Relaxed structures: Ag9In4 with Au on 7 of 36 Ag sites and Ga on 3 of 16 In sites

The cell and atoms relaxed within their starting symmetry. The learned potential PET-MAD chose the sites of any additives.

The crystal (Ag29Au7Ga3In13), relaxed in r2SCAN:
52
Lattice="9.8752 -0.0073 0.0123 -0.0073 9.87 0.0118 0.0123 0.0117 9.8767" pbc="T T T"
Ag 9.857 6.33 0.025
Ag 6.348 9.843 0.026
Ag 9.858 3.534 0.055
Ag 3.53 9.857 0.052
In 3.057 3.138 0.282
In 6.82 6.788 0.393
Ag 1.076 1.075 1.062
Ag 8.845 8.823 1.092
Ag 4.935 4.889 1.5
Ag 8.152 1.681 1.709
Ag 1.698 8.157 1.722
Ag 5.254 1.878 1.823
Au 7.947 4.6 1.897
Au 1.875 5.257 1.877
Au 4.655 8.004 1.859
In 0.3 3.119 3.049
In 3.106 0.313 3.051
In 9.516 6.785 3.098
In 6.821 9.494 3.115
Ag 3.36 3.327 3.36
Ag 6.47 6.489 3.408
Ga 3.605 6.291 3.64
Ag 9.861 9.866 3.567
Ga 6.197 3.692 3.743
Au 8.01 1.874 4.612
Au 1.875 8.077 4.658
Ag 4.988 1.43 4.854
Ag 1.448 4.957 4.901
Ag 8.422 4.979 5.003
Ag 4.997 8.406 5.024
Ag 1.792 1.794 5.184
Ag 7.928 7.911 5.379
Ga 5.981 5.96 6.021
In 3.701 3.673 6.237
Ag 9.846 9.849 6.374
Ag 6.576 3.317 6.585
Ag 3.342 6.556 6.56
In 6.834 0.354 6.803
In 9.524 3.066 6.807
In 0.362 6.855 6.785
In 3.123 9.545 6.841
Ag 7.986 5.36 7.944
Au 1.74 4.693 8.022
Ag 5.364 7.953 7.972
Ag 1.734 1.732 8.13
Au 4.706 1.794 8.109
Ag 8.215 8.203 8.238
Ag 5.057 5.048 8.479
Ag 8.873 1.066 8.857
Ag 1.086 8.852 8.852
In 6.859 3.102 9.527
In 3.084 6.799 9.548
